Relaxed structures: P21/c SrBiO3(010) on F-43m AlAs(100)

2 cells of SrBiO3(010) on 6 of AlAs(100), with [100] along [001]; the film is strained by +0.3% and −4.5% in the plane and +2.2% along its normal. The learned potential PET-MAD placed the film on the substrate, for up to three pairs of terminations. DFT then relaxed up to 6 Å on each side of the interface, with the rest of the substrate held and the rest of the film rigid, and the same atoms of each slab alone.

The strained slab of P21/c SrBiO3(010) alone (32 Bi, 96 O and 32 Sr atoms), relaxed in r2SCAN+rVV10:
160
Lattice="4.0073 4.0073 0 -12.0219 12.0219 0 0 0 38.4" pbc="T T F"
O -0.553 2.275 7.027
O -6.564 8.286 7.027
O 1.515 4.62 7.337
O -4.497 10.631 7.336
Sr 3.82 4.013 7.786
Sr -2.191 10.023 7.785
Bi -2.387 6.219 8.342
Bi -8.399 12.229 8.342
Bi 0.516 3.266 8.371
Bi -5.495 9.277 8.371
Sr 1.292 6.685 8.468
O -3.744 8.05 8.52
Sr -4.719 12.695 8.47
O -9.754 14.061 8.52
O -4.005 4.963 8.619
O -10.017 10.974 8.622
O -1.119 4.487 8.93
O -7.131 10.497 8.93
O -0.394 1.581 9.703
O -6.405 7.591 9.703
O 1.099 4.007 10.361
O -1.942 6.66 10.355
O -4.912 10.019 10.36
O -7.952 12.671 10.355
O -2.729 2.854 11.065
Sr -4.132 7.676 11.059
O -8.739 8.865 11.066
Sr -10.143 13.687 11.06
Bi 2.477 5.168 11.421
Bi -0.604 8.162 11.398
Bi -3.534 11.179 11.422
Bi -6.615 14.173 11.398
Sr -0.993 4.683 11.602
Sr -7.004 10.694 11.602
O -2.477 9.369 11.742
O -8.487 15.38 11.741
O -0.057 2.119 12.548
O -6.067 8.13 12.548
O -3.632 5.845 12.707
O -9.643 11.856 12.707
O 1.376 4.846 13.176
O -4.635 10.857 13.176
O -1.061 7.128 13.339
O -7.072 13.139 13.339
Sr -1.98 9.791 14.133
Sr -7.991 15.802 14.133
O -1.53 4.394 14.239
O -7.541 10.405 14.239
Bi 0.444 3.216 14.508
Bi -2.562 6.217 14.508
Bi -5.567 9.226 14.508
Bi -8.573 12.228 14.508
O -3.591 8.039 14.777
O -9.602 14.05 14.777
Sr 0.862 6.656 14.881
Sr -5.149 12.667 14.881
O -4.065 5.303 15.67
O -10.076 11.314 15.67
O -0.489 1.585 15.836
O -6.5 7.596 15.836
O -1.487 6.587 16.308
O -7.498 12.598 16.308
O 0.945 4.305 16.469
O -5.066 10.316 16.469
Sr -4.145 7.655 17.263
Sr -10.156 13.666 17.263
O -2.592 3.03 17.368
O -8.603 9.041 17.368
Bi 2.449 5.216 17.635
Bi -0.557 8.22 17.635
Bi -3.562 11.227 17.635
Bi -6.568 14.231 17.635
O -2.531 9.406 17.901
O -8.542 15.417 17.901
Sr -0.977 4.779 18.008
Sr -6.988 10.789 18.008
O -0.057 2.119 18.806
O -6.067 8.13 18.806
O -3.632 5.845 18.965
O -9.643 11.856 18.965
O 1.376 4.846 19.434
O -4.635 10.857 19.434
O -1.061 7.128 19.597
O -7.072 13.139 19.597
Sr -1.98 9.791 20.391
Sr -7.991 15.802 20.391
O -1.53 4.394 20.497
O -7.541 10.405 20.497
Bi 0.444 3.216 20.766
Bi -2.562 6.217 20.766
Bi -5.567 9.226 20.766
Bi -8.573 12.228 20.766
O -3.591 8.039 21.035
O -9.602 14.05 21.035
Sr 0.862 6.656 21.139
Sr -5.149 12.667 21.139
O -4.065 5.303 21.928
O -10.076 11.314 21.928
O -0.489 1.585 22.094
O -6.5 7.596 22.094
O -1.487 6.587 22.566
O -7.498 12.598 22.566
O 0.945 4.305 22.727
O -5.066 10.316 22.727
Sr -4.145 7.655 23.521
Sr -10.156 13.666 23.521
O -2.592 3.03 23.627
O -8.603 9.041 23.627
Bi 2.449 5.216 23.893
Bi -0.557 8.22 23.893
Bi -3.562 11.227 23.893
Bi -6.568 14.231 23.893
O -2.531 9.406 24.159
O -8.542 15.417 24.159
Sr -0.977 4.779 24.266
Sr -6.988 10.789 24.266
O -0.057 2.119 25.064
O -6.067 8.13 25.064
O -3.632 5.845 25.223
O -9.643 11.856 25.223
O 1.376 4.846 25.692
O -4.635 10.857 25.692
O -1.061 7.128 25.855
O -7.072 13.139 25.855
O -1.47 4.372 26.67
O -7.481 10.382 26.67
Sr -2.004 9.691 26.803
Sr -8.015 15.702 26.803
Bi 0.403 3.15 27.015
Bi -2.533 6.168 26.984
Bi -5.608 9.161 27.015
Bi -8.544 12.179 26.984
Sr 0.881 6.676 27.339
O -3.724 7.862 27.339
Sr -5.13 12.687 27.339
O -9.735 13.872 27.339
O -0.947 1.641 28.05
O -3.92 5.009 28.038
O -6.958 7.652 28.05
O -9.93 11.019 28.038
O -1.392 6.577 28.699
O -7.403 12.588 28.699
O -2.127 9.488 29.471
O -8.138 15.499 29.471
O 1.007 3.942 29.775
O -5.004 9.953 29.775
O -2.751 3.038 29.873
Sr -3.725 7.676 29.946
O -8.762 9.049 29.873
Sr -9.736 13.687 29.946
Bi -0.492 8.268 30.021
Bi -6.503 14.279 30.021
Bi 2.616 5.207 30.069
Bi -3.395 11.218 30.069
Sr -1.196 5.002 30.607
Sr -7.207 11.013 30.607
O -3.494 5.61 31.06
O -9.505 11.621 31.06
O -1.562 7.269 31.363
O -7.573 13.28 31.363
